Relaxed structures: Ti2RuPt5

One point defect at a time was put into Ti2RuPt5: Ti vacancy; Pt-on-Ru antisite; Ru-on-Pt antisite (site 3 of 3). The perfect cell has 32 atoms. Its lattice was held, and the atoms relaxed.

Ti2RuPt5 (Pbam), relaxed in r2SCAN:
{"group": "Pbam", "cell": {"a": 5.532, "b": 11.071, "c": 3.868}, "sites": [["Pt", "2d", 0, 0.5, 0.5], ["Pt", "4g", 0.2487, 0.3773, 0], ["Pt", "4h", 0.0064, 0.7513, 0.5], ["Ru", "2b", 0, 0, 0.5], ["Ti", "4g", 0.2357, 0.12, 0]]}

Ti2RuPt5 (Pbam), relaxed in PBEsol:
{"group": "Pbam", "cell": {"a": 5.501, "b": 11.008, "c": 3.847}, "sites": [["Pt", "2d", 0, 0.5, 0.5], ["Pt", "4g", 0.2485, 0.3771, 0], ["Pt", "4h", 0.0063, 0.7513, 0.5], ["Ru", "2b", 0, 0, 0.5], ["Ti", "4g", 0.2361, 0.1202, 0]]}

A neutral Ti vacancy in Ti2RuPt5 (Pbam), 32-atom cell, relaxed in r2SCAN:
31
Lattice="-5.5317 0 -3.8681 5.5317 0 -3.8681 0 -11.0708 0" pbc="T T T"
Pt 2.751 -11.061 -5.811
Pt -0.017 -8.335 -5.815
Pt 2.736 -8.284 -5.808
Pt 0.003 -5.535 -5.804
Ru 2.765 -5.535 -5.799
Pt -2.737 -2.792 -5.805
Pt 0.029 -2.748 -5.807
Ru -0.015 -0.006 -5.79
Pt -1.404 -9.697 -3.868
Ti 1.312 -9.735 -3.868
Pt 4.149 -9.717 -3.868
Pt -4.151 -6.886 -3.868
Ti -1.421 -6.927 -3.868
Pt 1.372 -6.896 -3.868
Ti 4.063 -6.925 -3.868
Ti -4.073 -4.195 -3.868
Pt -1.377 -4.19 -3.868
Ti 1.461 -4.206 -3.868
Pt 4.159 -4.188 -3.868
Pt 1.401 -1.359 -3.868
Pt -4.152 -1.331 -3.868
Ti -1.276 -1.264 -3.868
Ti 4.197 -1.283 -3.868
Pt 2.751 -11.061 -1.925
Pt -0.017 -8.335 -1.921
Pt 2.736 -8.284 -1.928
Pt 0.003 -5.535 -1.932
Ru 2.765 -5.535 -1.937
Pt -2.737 -2.792 -1.931
Pt 0.029 -2.748 -1.93
Ru -0.015 -0.006 -1.946

A neutral Ti vacancy in Ti2RuPt5 (Pbam), 32-atom cell, relaxed in PBEsol:
31
Lattice="-5.5008 0 -3.8475 5.5008 0 -3.8475 0 -11.0083 0" pbc="T T T"
Pt -0.017 -8.288 -5.784
Pt 2.72 -8.24 -5.779
Pt 0.003 -5.505 -5.773
Ru 2.75 -5.504 -5.769
Pt -2.723 -2.775 -5.774
Pt 0.029 -2.732 -5.775
Ru -0.011 -0.003 -5.763
Ti 1.307 -9.678 -3.847
Pt 4.126 -9.659 -3.847
Pt -1.393 -9.642 -3.847
Pt -4.129 -6.851 -3.847
Ti -1.415 -6.887 -3.847
Pt 1.365 -6.86 -3.847
Ti 4.043 -6.885 -3.847
Ti -4.052 -4.171 -3.847
Pt -1.368 -4.163 -3.847
Ti 1.45 -4.18 -3.847
Pt 4.135 -4.161 -3.847
Pt 1.39 -1.351 -3.847
Pt -4.127 -1.326 -3.847
Ti -1.276 -1.265 -3.847
Ti 4.173 -1.279 -3.847
Pt -2.763 -10.999 -1.933
Pt 2.738 -10.999 -1.915
Pt -0.017 -8.288 -1.911
Pt 2.72 -8.24 -1.916
Pt 0.003 -5.505 -1.922
Ru 2.75 -5.504 -1.926
Pt -2.723 -2.775 -1.921
Pt 0.029 -2.732 -1.919
Ru -0.011 -0.003 -1.932

A neutral Pt-on-Ru antisite in Ti2RuPt5 (Pbam), 32-atom cell, relaxed in r2SCAN:
{"group": "C2/m", "cell": {"a": 11.063, "b": 7.736, "c": 11.071, "beta": 90.0}, "sites": [["Pt", "2a", 0, 0, 0], ["Pt", "2c", 0, 0, 0.5], ["Pt", "2d", 0, 0.5, 0.5], ["Pt", "4i", 0.0021, 0.5, 0.7513], ["Pt", "4i", 0.0029, 0, 0.7499], ["Pt", "4i", 0.2477, 0, 0.2504], ["Pt", "4i", 0.2477, 0.5, 0.2513], ["Pt", "4i", 0.2483, 0.5, 0.0011], ["Pt", "8j", 0.1252, 0.2496, 0.377], ["Pt", "8j", 0.1259, 0.2502, 0.8763], ["Ru", "2b", 0, 0.5, 0], ["Ru", "4i", 0.2499, 0.5, 0.4999], ["Ti", "8j", 0.1204, 0.2559, 0.1229], ["Ti", "8j", 0.1318, 0.2508, 0.6192]]}

A neutral Pt-on-Ru antisite in Ti2RuPt5 (Pbam), 32-atom cell, relaxed in PBEsol:
{"group": "C2/m", "cell": {"a": 11.002, "b": 7.695, "c": 11.008, "beta": 90.0}, "sites": [["Pt", "2a", 0, 0, 0], ["Pt", "2c", 0, 0, 0.5], ["Pt", "2d", 0, 0.5, 0.5], ["Pt", "4i", 0.0021, 0.5, 0.7513], ["Pt", "4i", 0.0028, 0, 0.75], ["Pt", "4i", 0.2476, 0.5, 0.2512], ["Pt", "4i", 0.2476, 0, 0.2506], ["Pt", "4i", 0.2485, 0.5, 0.0009], ["Pt", "8j", 0.125, 0.2497, 0.3769], ["Pt", "8j", 0.126, 0.2503, 0.8761], ["Ru", "2b", 0, 0.5, 0], ["Ru", "4i", 0.2499, 0.5, 0.4999], ["Ti", "8j", 0.1205, 0.2556, 0.1231], ["Ti", "8j", 0.1316, 0.2508, 0.6195]]}

A neutral Ru-on-Pt antisite (site 3 of 3) in Ti2RuPt5 (Pbam), 32-atom cell, relaxed in r2SCAN:
32
Lattice="-5.5317 0 -3.8681 5.5317 0 -3.8681 0 -11.0708 0" pbc="T T T"
Pt -2.757 -11.068 -5.802
Pt -0.035 -8.321 -5.802
Pt 2.73 -8.288 -5.802
Pt -0.001 -5.512 -5.802
Ru 2.756 -5.54 -5.802
Pt -2.718 -2.78 -5.802
Ru 0.031 -2.74 -5.802
Ru -0.001 -0.018 -5.802
Ti -4.218 -9.748 -3.872
Pt -1.379 -9.717 -3.867
Ti 1.313 -9.748 -3.864
Pt 4.152 -9.717 -3.869
Pt -4.167 -6.891 -3.868
Ti -1.472 -6.856 -3.867
Pt 1.364 -6.891 -3.868
Ti 4.06 -6.856 -3.869
Pt -1.37 -4.16 -3.874
Ti 1.428 -4.175 -3.902
Pt 4.162 -4.16 -3.862
Pt -4.138 -1.374 -3.865
Ti -1.276 -1.366 -3.914
Pt 1.394 -1.374 -3.871
Ti -4.103 -4.175 -3.834
Ti 4.255 -1.366 -3.822
Pt -2.758 -11.068 -1.934
Pt -0.035 -8.318 -1.934
Pt 2.733 -8.287 -1.934
Pt -0.007 -5.527 -1.934
Ru 2.765 -5.539 -1.934
Pt -2.756 -2.802 -1.934
Pt 0.028 -2.746 -1.934
Ru 0.018 0 -1.934

A neutral Ru-on-Pt antisite (site 3 of 3) in Ti2RuPt5 (Pbam), 32-atom cell, relaxed in PBEsol:
32
Lattice="-5.5008 0 -3.8475 5.5008 0 -3.8475 0 -11.0083 0" pbc="T T T"
Pt -2.741 -11.007 -5.771
Pt -0.035 -8.273 -5.771
Pt 2.714 -8.24 -5.771
Pt -0.003 -5.483 -5.771
Ru 2.741 -5.507 -5.771
Pt -2.702 -2.765 -5.771
Ru 0.032 -2.728 -5.771
Ru 0.001 -0.016 -5.771
Ti -4.193 -9.691 -3.85
Ti 1.419 -4.15 -3.881
Pt -1.362 -4.136 -3.853
Ti -1.272 -1.358 -3.89
Pt 1.387 -1.367 -3.851
Pt -1.374 -9.66 -3.847
Ti 1.307 -9.691 -3.845
Pt 4.127 -9.66 -3.848
Pt -4.145 -6.855 -3.847
Pt 1.356 -6.855 -3.848
Ti -1.461 -6.82 -3.847
Ti 4.04 -6.82 -3.848
Ti -4.082 -4.15 -3.814
Pt 4.138 -4.136 -3.842
Pt -4.114 -1.367 -3.844
Ti 4.229 -1.358 -3.805
Pt -2.742 -11.005 -1.924
Pt -0.034 -8.272 -1.924
Pt 2.718 -8.24 -1.924
Pt -0.008 -5.497 -1.924
Ru 2.748 -5.508 -1.924
Pt -2.738 -2.784 -1.924
Pt 0.029 -2.732 -1.924
Ru 0.017 -0.001 -1.924
